Relaxed structures from a DFT study of the aqueous equilibrium [MoO2(C2H3O2)(OH)(H2O)2] + C2H4O2 ⇌ [MoO2(C2H3O2)(C2H4O2)(OH)(H2O)] + H2O; ligand, in any protonation state: acetate

They can include metastable forms and fragments. Learned potentials proposed many of the starting structures.

A dissolved species (4 C, 10 H, 1 Mo and 8 O atoms, singlet), relaxed in B3LYP-D4 in a continuum of water:
23
pbc="F F F"
Mo 0.039 1.029 1.315
O -0.56 0.588 -0.911
C -0.371 1.185 -1.982
C -0.803 0.623 -3.296
O 0.246 2.339 -2.034
H 0.094 0.24 -3.812
H -1.513 -0.199 -3.147
H -1.238 1.412 -3.925
O -0.153 -0.968 1.25
C -0.695 -1.786 2.137
C -0.593 -3.237 1.748
O -1.225 -1.394 3.171
H -1.067 -3.387 0.766
H -1.071 -3.876 2.499
H 0.469 -3.508 1.643
O 0.749 2.648 0.485
O -1.579 1.471 1.557
O 0.752 1.141 2.847
O 2.025 0.241 0.37
H 0.514 2.607 -1.095
H 1.672 2.872 0.692
H 2.304 0.67 -0.456
H 2.003 -0.712 0.179

A dissolved species (4 C, 8 H, 1 Mo and 7 O atoms, singlet), relaxed in B3LYP-D4 in a continuum of water:
20
pbc="F F F"
Mo 0.624 -1.755 -0.888
O -0.791 -0.245 -1.302
C 0.044 0.68 -1.642
C -0.443 2.035 -2.014
O 1.261 0.354 -1.597
H -1.291 1.95 -2.708
H -0.809 2.525 -1.097
H 0.365 2.633 -2.452
O 0.794 -0.423 1.049
C 0.016 0.045 1.885
C -1.471 -0.014 1.803
O 0.486 0.685 2.939
H -1.781 -0.952 1.328
H -1.8 0.818 1.16
H -1.924 0.104 2.795
O 0.686 -2.422 -2.444
O 2.391 -2.108 -0.319
O -0.443 -2.741 -0.008
H 2.622 -1.883 0.6
H 1.463 0.714 2.91

A dissolved species (4 C, 6 H, 1 Mo and 6 O atoms, singlet), relaxed in B3LYP-D4 in a continuum of water:
17
pbc="F F F"
Mo 0.491 -1.583 -0.152
O 1.201 0.532 0.607
C 1.764 0.654 -0.502
C 2.557 1.827 -0.941
O 1.608 -0.36 -1.32
H 2.633 2.565 -0.134
H 3.556 1.491 -1.259
H 2.064 2.272 -1.821
O -1.058 -1.43 1.147
C -1.798 -0.552 0.511
C -3.087 -0.12 1.104
O -1.323 -0.142 -0.569
H -3.593 0.596 0.446
H -2.885 0.336 2.086
H -3.719 -1.005 1.276
O 1.574 -2.395 0.852
O 0.014 -2.685 -1.333

A dissolved species (4 C, 10 H, 1 Mo and 8 O atoms, singlet), relaxed in B3LYP-D4 in a continuum of water:
23
pbc="F F F"
Mo 0.416 -0.197 0.816
O 0.971 -1.569 -2.432
C 1.92 -1.394 -1.663
C 3.342 -1.703 -2.028
O 1.767 -0.917 -0.448
H 3.94 -0.781 -1.953
H 3.403 -2.113 -3.042
H 3.753 -2.421 -1.301
O -1.327 0.683 1.163
C -1.882 1.054 2.311
C -3.226 1.704 2.132
O -1.345 0.874 3.396
H -3.639 2.013 3.099
H -3.908 0.993 1.64
H -3.125 2.575 1.466
O 1.396 0.879 1.684
O 0.258 -1.533 1.841
O -0.975 -1.101 -0.75
O 0.415 1.448 -0.883
H -0.432 -1.303 -1.563
H -1.71 -0.531 -1.024
H -0.161 2.208 -0.697
H 0.151 1.131 -1.763

A dissolved species (4 C, 8 H, 1 Mo and 7 O atoms, singlet), relaxed in B3LYP-D4 in a continuum of water:
20
pbc="F F F"
Mo -0.027 -1.726 -1.133
O 2.375 -0.068 1.002
C 1.723 0.757 0.22
C 1.995 2.207 0.44
O 0.913 0.356 -0.63
H 3.058 2.37 0.668
H 1.682 2.791 -0.433
H 1.408 2.529 1.317
O -1.617 -0.379 -1.326
C -1.911 -0.256 -0.07
C -3.006 0.655 0.354
O -1.197 -0.924 0.721
H -3.281 0.471 1.4
H -2.641 1.691 0.25
H -3.873 0.538 -0.31
O 0.642 -1.514 -2.676
O -0.941 -3.144 -1.222
O 1.39 -2.292 0.036
H 2.105 -1.01 0.777
H 1.201 -3.05 0.617

A dissolved species (4 C, 10 H, 1 Mo and 8 O atoms, singlet), relaxed in B3LYP-D4 in a continuum of water:
23
pbc="F F F"
Mo -0.86 0.589 1.883
O -1.844 -0.449 0.454
C -1.657 -1.342 -0.48
C -2.783 -1.459 -1.467
O -0.634 -2.037 -0.552
H -2.61 -2.291 -2.161
H -3.734 -1.599 -0.931
H -2.858 -0.514 -2.029
O 0.362 1.034 -0.114
C 1.539 1.02 -0.466
C 1.969 1.193 -1.885
O 2.468 0.815 0.459
H 2.821 1.888 -1.947
H 2.308 0.213 -2.26
H 1.131 1.549 -2.494
O -1.64 2.064 1.525
O 0.703 1.186 2.789
O -1.71 -0.036 3.213
O 0.474 -1.265 1.663
H 3.373 0.847 0.098
H 1.516 1.353 2.279
H 1.421 -1.054 1.631
H 0.244 -1.704 0.793

A dissolved species (4 C, 10 H, 1 Mo and 8 O atoms, singlet), relaxed in B3LYP-D4 in a continuum of water:
23
pbc="F F F"
Mo -0.347 0.025 -2.027
O -0.783 -0.115 0.242
C -1.877 -0.278 0.811
C -1.98 -0.459 2.289
O -3.005 -0.323 0.152
H -1.042 -0.172 2.777
H -2.826 0.121 2.685
H -2.184 -1.525 2.488
O 1.561 0.627 -1.01
C 2.368 0.164 -0.196
C 2.24 -1.163 0.472
O 3.395 0.934 0.105
H 3.227 -1.588 0.698
H 1.646 -1.84 -0.151
H 1.705 -1.001 1.423
O -0.587 2.238 -1.317
O 0.088 -1.642 -2.01
O 0.299 0.647 -3.499
O -2.093 0.046 -2.231
H -2.811 -0.207 -0.841
H -1.237 2.368 -0.607
H 4.003 0.508 0.737
H 0.238 2.634 -0.992

A dissolved species (4 C, 10 H, 1 Mo and 8 O atoms, singlet), relaxed in B3LYP-D4 in a continuum of water:
23
pbc="F F F"
Mo -0.237 -1.022 -1.572
O 1.262 -1.052 -0.079
C 1.355 -1.73 1.023
C 2.596 -1.482 1.835
O 0.478 -2.534 1.397
H 2.622 -2.121 2.725
H 2.619 -0.422 2.134
H 3.483 -1.665 1.209
O -0.825 0.675 0.037
C -1.661 1.585 -0.034
C -1.917 2.541 1.084
O -2.399 1.777 -1.107
H -2.958 2.418 1.423
H -1.811 3.573 0.717
H -1.227 2.355 1.914
O 1.11 0.647 -2.056
O 0.555 -2.087 -2.629
O -1.235 -2.121 -0.463
O -1.436 -0.245 -2.541
H -0.688 -2.457 0.332
H -2.172 1.082 -1.787
H 0.677 1.511 -2.175
H 1.808 0.774 -1.388

A dissolved species with 12 outer waters (4 C, 32 H, 1 Mo and 19 O atoms, singlet), relaxed in B3LYP-D4 in a continuum of water:
56
pbc="F F F"
Mo -1.642 -1.342 -0.676
O 0.296 0.857 1.363
C -0.789 1.434 0.9
C -1.058 2.809 1.408
O -1.55 0.853 0.113
H -1.482 2.712 2.421
H -0.125 3.382 1.484
H -1.783 3.317 0.763
O -3.644 -0.854 -0.252
C -3.612 -1.064 1.022
C -4.845 -0.95 1.841
O -2.483 -1.386 1.484
H -4.6 -0.933 2.91
H -5.404 -0.049 1.55
H -5.48 -1.824 1.623
O -1.497 -0.621 -2.208
O -1.944 -2.988 -0.972
O 0.084 -1.417 0.088
H 0.376 -0.066 0.972
H 0.361 -2.273 0.581
O 3.255 3.11 0.609
H 2.49 3.321 0.017
H 2.862 2.917 1.489
O 0.609 1.371 -2.506
H 1.254 0.679 -2.197
H -0.252 0.916 -2.481
O -3.216 -4.81 1.03
H -2.654 -4.48 1.765
H -2.911 -4.286 0.269
O -0.138 -5.243 -0.7
H -0.829 -4.615 -0.983
H 0.464 -5.308 -1.457
O 1.366 2.729 -4.751
H 2.04 2.215 -5.22
H 1.089 2.163 -3.988
O 0.713 -3.614 1.269
H 0.521 -4.298 0.571
H 1.647 -3.715 1.509
O -1.541 -3.598 2.961
H -0.689 -3.661 2.48
H -1.907 -2.743 2.662
O 4.191 0.671 -0.131
H 4.412 0.217 0.697
H 3.859 1.567 0.148
O 2.245 4.939 -3.375
H 3.214 4.952 -3.358
H 2.009 4.163 -3.943
O 2.237 -0.582 -1.582
H 2.928 -0.161 -1.013
H 1.572 -0.946 -0.964
O 1.186 3.692 -1.097
H 0.905 2.85 -1.523
H 1.579 4.208 -1.837
O 2.107 2.323 3.055
H 2.719 1.75 3.542
H 1.484 1.712 2.617

A dissolved species with 12 outer waters (4 C, 34 H, 1 Mo and 20 O atoms, singlet), relaxed in B3LYP-D4 in a continuum of water:
59
pbc="F F F"
Mo -1.207 1.317 -0.124
O -1.109 0.654 -2.402
C -0.305 0.958 -3.304
C -0.326 0.273 -4.629
O 0.59 1.891 -3.139
H -0.253 -0.812 -4.467
H -1.298 0.47 -5.108
H 0.487 0.621 -5.276
O -1.906 -0.616 -0.124
C -2.825 -1.113 0.668
C -3.06 -2.589 0.492
O -3.436 -0.43 1.493
H -3.325 -2.793 -0.557
H -3.857 -2.94 1.158
H -2.126 -3.131 0.706
O 0.037 2.634 -0.74
O -2.704 2.032 -0.525
O -1.067 1.511 1.55
O 0.639 -0.004 -0.251
H 0.483 2.291 -2.208
H 0.848 2.798 -0.15
H 1.51 0.381 -0.553
H 0.513 -0.851 -0.756
O 3.368 5.444 0.747
H 2.982 4.537 0.74
H 4.316 5.305 0.89
O -0.063 -2.214 -1.596
H 0.131 -3.046 -1.137
H -0.949 -1.952 -1.279
O -0.678 -2.399 3.394
H -1.554 -2.026 3.664
H -0.891 -3.06 2.717
O 1.222 -0.727 2.372
H 0.499 -1.291 2.744
H 0.963 -0.526 1.445
O 3.74 -1.73 2.376
H 3.695 -2.694 2.461
H 2.796 -1.422 2.391
O -3.109 -1.308 4.092
H -3.39 -1.011 3.197
H -3.76 -1.978 4.35
O 1.79 1.828 3.157
H 1.566 0.883 2.967
H 2.603 1.795 3.683
O 4.818 -0.898 0.02
H 4.886 -1.665 -0.569
H 4.435 -1.252 0.865
O 3.056 0.911 -0.891
H 3.238 1.11 -1.822
H 3.735 0.24 -0.604
O 2.185 2.946 0.706
H 2.678 2.262 0.194
H 2.054 2.555 1.61
O -4.972 0.529 -1.578
H -4.425 -0.094 -2.105
H -4.311 1.118 -1.171
O -3.206 -1.118 -3.006
H -3.325 -1.055 -3.965
H -2.428 -0.551 -2.813

A dissolved species with 12 outer waters (4 C, 34 H, 1 Mo and 20 O atoms, singlet), relaxed in B3LYP-D4 in a continuum of water:
59
pbc="F F F"
Mo 1.006 1.034 1.573
O -0.162 0.488 -0.407
C -0.073 0.906 -1.567
C -0.774 0.263 -2.716
O 0.676 1.943 -1.873
H -0.016 -0.242 -3.337
H -1.504 -0.47 -2.359
H -1.258 1.029 -3.339
O 0.341 -0.847 1.925
C -0.007 -1.416 3.06
C -0.569 -2.804 2.893
O 0.104 -0.866 4.153
H -1.538 -2.729 2.376
H -0.709 -3.287 3.867
H 0.094 -3.407 2.256
O 1.734 2.385 0.423
O -0.472 1.78 2.035
O 2.022 1.208 2.92
O 2.391 -0.286 0.471
H 1.159 2.253 -1.031
H 2.718 2.589 0.459
H 3.047 0.11 -0.178
H 1.995 -1.086 0.016
O 4.212 0.677 -1.197
H 3.799 0.921 -2.059
H 4.402 1.526 -0.745
O 4.841 1.544 2.858
H 5.306 0.708 2.701
H 3.908 1.29 3.004
O -4.845 -2.887 -0.409
H -4.289 -2.12 -0.117
H -5.655 -2.495 -0.768
O 1.431 -2.399 -0.818
H 0.441 -2.494 -0.763
H 1.623 -2.283 -1.76
O 4.337 2.839 0.535
H 4.628 2.433 1.394
H 4.663 3.751 0.532
O -1.924 3.235 0.064
H -1.236 3.511 -0.561
H -1.44 2.731 0.75
O -3.089 -4.084 -2.15
H -3.807 -3.671 -1.607
H -3.194 -3.706 -3.035
O -3.124 -0.89 0.264
H -3.031 -0.529 1.178
H -3.271 -0.092 -0.299
O -2.796 0.297 2.731
H -2.018 0.864 2.559
H -3.523 0.916 2.895
O -1.22 -2.731 -0.561
H -1.769 -3.241 -1.196
H -1.811 -2.006 -0.251
O -3.619 1.429 -1.139
H -3.4 1.394 -2.082
H -2.993 2.092 -0.754
O 2.909 1.278 -3.57
H 2.079 1.611 -3.18
H 3.273 2.03 -4.063
